Relaxed point defects in LiMgAs (F-43m)

Each is one defect in a periodic cell, named by the atoms that it adds and removes. Nearby atoms may have rearranged, and its site needn't be the most stable one. Unless it was free, the lattice is the bulk crystal's, which may come from another functional.

One interstitial Li atom (As36Li37Mg36, charge +1), relaxed in r2SCAN:
109
Lattice="0 -6.164 12.328 12.328 0 6.164 -6.164 12.328 0" pbc="T T T"
As -1.542 4.624 1.542
As 1.539 1.541 1.553
Mg 0.004 -0.007 3.085
Li 3.086 -0.002 3.085
Li 0.01 3.093 3.067
Mg 3.096 3.079 3.076
Li -3.082 6.167 3.081
Mg -0.006 6.177 3.074
Mg -3.077 9.237 3.08
Li 0.002 9.249 3.084
Mg 0.001 12.325 3.083
As 1.549 -1.55 4.616
As 4.622 1.54 4.628
As 1.572 4.656 4.592
As -1.542 7.701 4.629
As 4.628 7.71 4.617
As 1.54 10.788 4.622
As -1.54 1.544 4.686
Li 0.055 -0.05 6.112
Mg 0.079 3.162 6.085
Mg 3.081 -0.005 6.158
Li 6.166 0 6.162
Mg 9.242 0.001 6.157
Li 12.313 0.015 6.177
Li 3.1 3.091 6.157
Mg 6.163 3.076 6.172
Li 9.246 3.081 6.166
Mg -3.088 6.163 6.158
Li 0.007 6.184 6.156
Mg 3.093 6.175 6.166
Li 6.164 6.164 6.163
Mg 9.239 6.157 6.164
Mg -6.158 9.245 6.157
Li -3.079 9.245 6.164
Mg 6.152 9.243 6.175
Mg -0.001 9.251 6.16
Li 3.077 9.253 6.159
As 4.616 -1.536 7.701
Li -1.537 1.539 7.703
As 1.479 1.542 7.706
As 7.712 1.542 7.709
As -1.543 4.56 7.706
As 4.62 4.62 7.706
As -4.623 7.704 7.704
As 1.535 7.699 7.7
As 7.707 7.704 7.702
As 4.618 10.794 7.71
Mg 3.093 -3.092 9.241
Mg 6.156 0.004 9.232
Li 9.238 -0.005 9.228
Li 6.163 3.084 9.244
Mg 9.24 3.088 9.245
Li 3.082 6.166 9.247
Mg 6.159 6.168 9.241
Li -0.013 9.233 9.231
Mg 3.084 9.233 9.233
Li 6.165 9.248 9.245
Li 0.008 -3.097 9.253
Mg 0.078 -0.079 9.325
Li 3.098 -0.007 9.254
Li 0.052 3.134 9.299
Mg 3.082 3.088 9.252
Mg -3.163 3.158 9.324
Li -3.091 6.179 9.255
Mg 0.006 6.159 9.25
As -1.542 1.538 10.725
As 1.572 -1.572 10.818
As 7.674 -1.572 10.754
As 4.623 1.542 10.786
As 1.551 4.63 10.795
As 7.697 4.631 10.779
As -4.655 4.654 10.817
As -1.542 7.692 10.785
As 4.624 7.709 10.789
Mg 9.167 -0.079 12.247
Mg -0.005 -3.094 12.337
Li 3.094 -3.092 12.34
Mg 6.158 -3.097 12.33
Li 9.24 -3.098 12.32
Li 0.008 -0.006 12.344
Mg 3.091 0.004 12.339
Li 6.15 -0.008 12.318
Li -3.089 3.089 12.345
Mg 0.004 3.087 12.327
Li 3.084 3.084 12.331
Mg 6.163 3.087 12.321
Li 9.193 3.134 12.276
Mg -3.08 6.168 12.341
Li 0.004 6.162 12.332
Mg 3.09 6.165 12.333
Li 6.162 6.166 12.327
As 7.71 -4.621 13.87
As 4.635 -1.538 13.868
As 10.789 -1.478 13.868
As 1.536 1.544 13.861
As 7.766 1.54 13.867
As -1.54 4.617 13.868
As 4.627 4.617 13.868
Li 6.167 -3.084 15.413
Mg 9.24 -3.081 15.414
Li 3.095 0.017 15.396
Mg 6.167 -0.005 15.416
Mg 3.076 3.085 15.408
Li 6.145 3.091 15.417
Li 3.08 6.164 15.411
Mg 6.15 6.171 15.404
Li 9.193 -0.052 15.461
As 10.784 -4.615 16.945
As 7.698 -1.549 16.96

Mg in place of one Li atom (As36Li35Mg37, charge +1), relaxed in r2SCAN:
108
Lattice="0 -6.164 12.328 12.328 0 6.164 -6.164 12.328 0" pbc="T T T"
Mg 0.001 0 0.001
As 1.528 1.528 1.529
As -1.547 4.631 1.547
Li 3.09 -0.018 3.093
Li -0.02 3.093 3.096
Mg 3.097 3.098 3.1
Li -3.082 6.165 3.089
Mg 0.002 6.17 3.084
Mg -3.077 9.24 3.087
Li 0.001 9.241 3.082
Mg -0.003 0 3.163
As 1.545 -1.546 4.632
As -1.549 1.545 4.637
As 4.611 1.535 4.617
As 1.534 4.614 4.619
As -1.541 7.705 4.623
As 4.619 7.691 4.615
As 1.533 10.781 4.617
Li 3.073 9.234 6.144
Li 0.001 0.002 6.193
Mg 3.075 0.002 6.174
Li 6.137 -0.003 6.165
Mg 9.166 -0.002 6.164
Li -3.087 3.088 6.168
Mg -0.002 3.082 6.175
Li 3.076 3.079 6.169
Mg 6.152 3.076 6.16
Li 9.234 3.09 6.184
Li 6.164 6.137 6.165
Mg -3.08 6.161 6.157
Li -0.002 6.168 6.162
Mg 3.08 6.152 6.162
Li -3.076 9.247 6.165
Mg -0.007 9.244 6.167
Mg 6.163 9.165 6.162
As 4.62 -1.54 7.706
As 1.537 1.543 7.711
As 7.693 1.543 7.709
As -1.544 4.629 7.713
As 4.621 4.617 7.701
As -4.617 7.711 7.697
As 1.549 7.71 7.699
As 7.71 7.696 7.708
As 4.635 10.799 7.693
Li 0.02 -3.069 9.239
Mg 3.086 -3.075 9.243
Li 6.168 -3.075 9.241
Li 3.083 0.009 9.246
Mg 6.155 -0.003 9.249
Mg -3.064 3.065 9.229
Mg 3.083 3.08 9.247
Li 6.156 3.083 9.247
Mg 9.238 3.084 9.25
Li -3.068 6.186 9.236
Mg 0.011 6.165 9.245
Li 3.087 6.16 9.24
Mg 6.161 6.153 9.239
Mg -0.004 0.01 9.252
Li 9.234 0.019 9.259
Li 0.006 3.089 9.251
Mg 3.065 9.227 9.262
Li 6.184 9.236 9.255
As 1.544 -1.529 10.785
As 7.714 -1.537 10.786
As 4.623 1.541 10.788
As -1.547 1.552 10.794
As -4.634 4.636 10.799
As 1.547 4.627 10.785
As 7.704 4.622 10.784
As -1.527 7.713 10.783
As 4.629 7.711 10.776
Li 3.094 -3.069 12.311
Mg 6.177 -3.081 12.33
Li 9.254 -3.08 12.328
Mg 12.324 -3.082 12.329
Mg -0.001 -3.003 12.329
Li 0 0.028 12.333
Mg 3.085 0.007 12.33
Li 6.162 0.004 12.326
Mg 9.244 -0.003 12.341
Li -3.07 3.075 12.348
Mg 0.01 3.088 12.326
Li 3.082 3.082 12.321
Mg 6.166 3.078 12.319
Mg -3.001 6.165 12.327
Li 0.029 6.164 12.328
Mg 3.087 6.167 12.317
Li 6.169 6.165 12.301
As 7.718 -4.626 13.874
As 4.621 -1.551 13.865
As 10.79 -1.546 13.882
As 1.542 1.544 13.869
As 7.701 1.543 13.879
As -1.532 4.62 13.875
As 4.621 4.62 13.857
Mg 6.165 6.163 15.33
Mg 6.165 -6.161 15.41
Li 6.164 -3.088 15.41
Mg 9.231 -3.068 15.395
Li 3.077 -0.003 15.405
Mg 6.166 -0.014 15.408
Li 9.246 0.001 15.418
Mg 3.079 3.077 15.402
Li 6.146 3.071 15.399
Li 3.076 6.145 15.399
As 10.801 -4.636 16.964
As 7.709 -1.554 16.954
Mg 9.245 -0.002 18.488

One Li vacancy (As36Li35Mg36, charge -1), relaxed in r2SCAN:
107
Lattice="0 -6.164 12.328 12.328 0 6.164 -6.164 12.328 0" pbc="T T T"
Mg -3.082 6.166 0.006
As -1.534 4.61 1.533
As 1.587 1.587 1.587
Mg 0.001 -0.001 2.953
Li 3.082 0.025 3.08
Li 0.024 3.083 3.076
Mg 3.097 3.099 3.097
Li -3.082 6.166 3.076
Mg -0.004 6.157 3.078
Li 3.086 6.182 3.09
Mg -3.088 9.251 3.076
Li -0.001 9.254 3.083
Mg -0.004 12.322 3.083
As 1.536 -1.534 4.608
As -1.53 1.537 4.599
As 4.641 1.548 4.639
As 1.549 4.639 4.634
As -1.541 7.705 4.623
As 4.627 7.73 4.635
As 1.553 10.796 4.631
Li 0 0.002 6.122
Li -3.075 3.079 6.148
Mg 0.003 3.077 6.15
Li 9.251 3.086 6.141
Mg 3.087 -0.005 6.153
Li 6.204 0.007 6.167
Mg 9.371 0.001 6.164
Li 3.09 3.088 6.169
Mg 6.179 3.088 6.173
Mg -3.086 6.167 6.17
Li 0.002 6.164 6.166
Mg 3.086 6.178 6.168
Li 6.163 6.208 6.165
Mg -6.159 9.244 6.161
Li -3.089 9.247 6.163
Mg 0.005 9.248 6.16
Li 3.081 9.253 6.189
Mg 6.163 9.373 6.166
As 4.626 -1.541 7.702
As 1.546 1.537 7.699
As 7.725 1.538 7.702
As -1.531 4.616 7.69
As 4.627 4.63 7.711
As -4.632 7.698 7.718
As 1.524 7.693 7.713
As 7.698 7.721 7.701
As 4.577 10.742 7.751
Li -0.023 -3.085 9.245
Mg 3.075 -3.092 9.247
Mg 0.008 -0.016 9.239
Li 3.082 -0.01 9.247
Mg 6.171 0.002 9.239
Li 9.249 -0.02 9.241
Mg -3.069 3.065 9.229
Li 0.004 3.075 9.242
Mg 3.082 3.081 9.247
Li 6.175 3.083 9.247
Mg 9.255 3.08 9.24
Li -3.089 6.141 9.247
Li 6.14 9.25 9.247
Li 6.147 -3.087 9.251
Mg -0.016 6.159 9.25
Li 3.077 6.161 9.255
Mg 6.168 6.174 9.252
Mg 3.064 9.23 9.261
As -4.579 4.577 10.742
As 1.537 -1.561 10.791
As 7.687 -1.545 10.794
As -1.527 1.523 10.781
As 4.622 1.541 10.787
As 1.534 4.618 10.792
As 7.705 4.626 10.79
As -1.566 7.694 10.792
As 4.616 7.69 10.806
Mg 0 -3.209 12.327
Mg 6.142 -3.086 12.325
Li 9.238 -3.083 12.328
Li 0.002 -0.039 12.323
Mg 3.075 -0.008 12.325
Li 6.165 0 12.33
Mg 9.249 0.003 12.306
Li -3.085 3.083 12.305
Mg -0.012 3.075 12.332
Li 3.082 3.083 12.34
Mg 6.16 3.088 12.336
Mg -3.212 6.162 12.329
Li -0.043 6.165 12.328
Mg 3.075 6.155 12.343
Li 3.076 -3.084 12.35
Li 6.158 6.163 12.368
As 10.785 -1.53 13.848
As 7.683 -4.621 13.858
As 4.629 -1.522 13.875
As 1.537 1.538 13.869
As 7.709 1.533 13.85
As -1.557 4.628 13.863
As 4.626 4.627 13.89
Li 6.164 -3.072 15.413
Mg 9.229 -3.066 15.394
Mg 6.16 0.021 15.414
Li 9.248 0.001 15.402
Mg 3.082 3.088 15.42
Li 6.186 3.089 15.413
Li 3.079 6.189 15.415
Mg 6.161 6.163 15.536
As 10.741 -4.577 16.906
As 7.694 -1.519 16.95

Li in place of one Mg atom (As36Li37Mg35, charge -1), relaxed in r2SCAN:
108
Lattice="0 -6.164 12.328 12.328 0 6.164 -6.164 12.328 0" pbc="T T T"
Li 0.002 0.003 0.004
As 1.523 1.525 1.525
As -1.534 4.626 1.542
Mg 0.012 0.011 3.057
Mg 6.152 0.006 3.109
Li 3.082 0.098 3.083
Li 0.099 3.084 3.083
Li 3.081 3.083 3.083
Li 3.082 6.071 3.081
Li -3.074 6.173 3.08
Mg 0.01 6.156 3.108
Li -0.001 9.246 3.08
Mg -3.085 9.27 3.086
As 1.539 -1.531 4.627
As -1.528 1.544 4.624
As 4.641 1.524 4.641
As 1.526 4.641 4.639
As -1.55 7.719 4.627
As 4.624 7.694 4.62
As 1.548 10.771 4.624
Li 3.085 3.084 6.069
Mg 0 -3.075 6.165
Li 0.006 0.01 6.16
Mg 3.108 0.011 6.157
Li 6.163 0.003 6.163
Mg 9.245 -0.008 6.162
Li -3.071 3.085 6.165
Mg 0.013 3.109 6.154
Mg 6.158 3.055 6.152
Li 9.247 3.086 6.164
Mg -3.081 6.17 6.168
Li 0.005 6.163 6.162
Mg 3.057 6.152 6.152
Li 6.16 6.159 6.155
Mg 9.246 6.159 6.164
Mg -0.002 9.246 6.171
Li 3.084 9.236 6.164
Mg 6.159 9.239 6.159
Li -3.086 9.257 6.172
As 4.623 -1.548 7.721
As 1.541 1.542 7.7
As 7.721 1.541 7.713
As -1.547 4.629 7.714
As 4.627 4.625 7.696
As -4.627 7.707 7.712
As 1.539 7.709 7.715
As 7.707 7.711 7.707
As 4.619 10.776 7.703
Mg 0.004 -0.001 9.246
Li 3.079 0.002 9.248
Mg 6.17 0.001 9.245
Li 9.259 0.002 9.248
Mg -3.084 3.083 9.244
Li 0.001 3.082 9.242
Mg 3.085 3.084 9.221
Li 6.173 3.087 9.237
Mg 9.273 3.081 9.247
Li 3.084 6.164 9.24
Mg 6.164 6.163 9.238
Mg 3.08 9.248 9.244
Li 6.166 9.254 9.248
Li -0.008 -3.078 9.254
Mg 3.081 -3.084 9.272
Li 6.164 -3.083 9.258
Li -3.083 6.165 9.256
Mg -0.005 6.168 9.252
As 1.538 -1.541 10.794
As 7.715 -1.538 10.784
As -1.541 1.542 10.786
As 4.627 1.551 10.774
As -4.629 4.614 10.781
As 1.541 4.621 10.782
As 7.713 4.627 10.785
As -1.544 7.704 10.799
As 4.624 7.704 10.788
Mg 0.007 -3.109 12.338
Mg 6.151 -3.057 12.339
Li 9.239 -3.082 12.33
Li 0.006 -0.005 12.335
Mg 3.107 -0.011 12.335
Li 6.161 -0.002 12.331
Mg 9.252 0.005 12.323
Li -3.08 3.088 12.329
Mg -0.001 3.082 12.333
Li 3.08 3.076 12.321
Mg 6.168 3.08 12.321
Mg -3.11 6.173 12.341
Li -0.009 6.17 12.335
Mg 3.074 6.163 12.328
Li 6.164 6.165 12.329
Li 3.08 -3.081 12.426
As 7.695 -4.626 13.867
As 4.638 -1.524 13.852
As 10.781 -1.542 13.872
As 1.541 1.534 13.867
As 7.713 1.548 13.864
As -1.543 4.629 13.869
As 4.62 4.616 13.865
Li 6.062 -3.083 15.409
Mg 9.22 -3.086 15.408
Mg 6.154 -0.014 15.383
Li 9.241 0.001 15.412
Mg 3.082 3.055 15.41
Li 6.164 3.073 15.408
Li 3.072 6.158 15.406
Mg 6.156 6.159 15.411
As 10.773 -4.627 16.941
As 7.699 -1.541 16.95
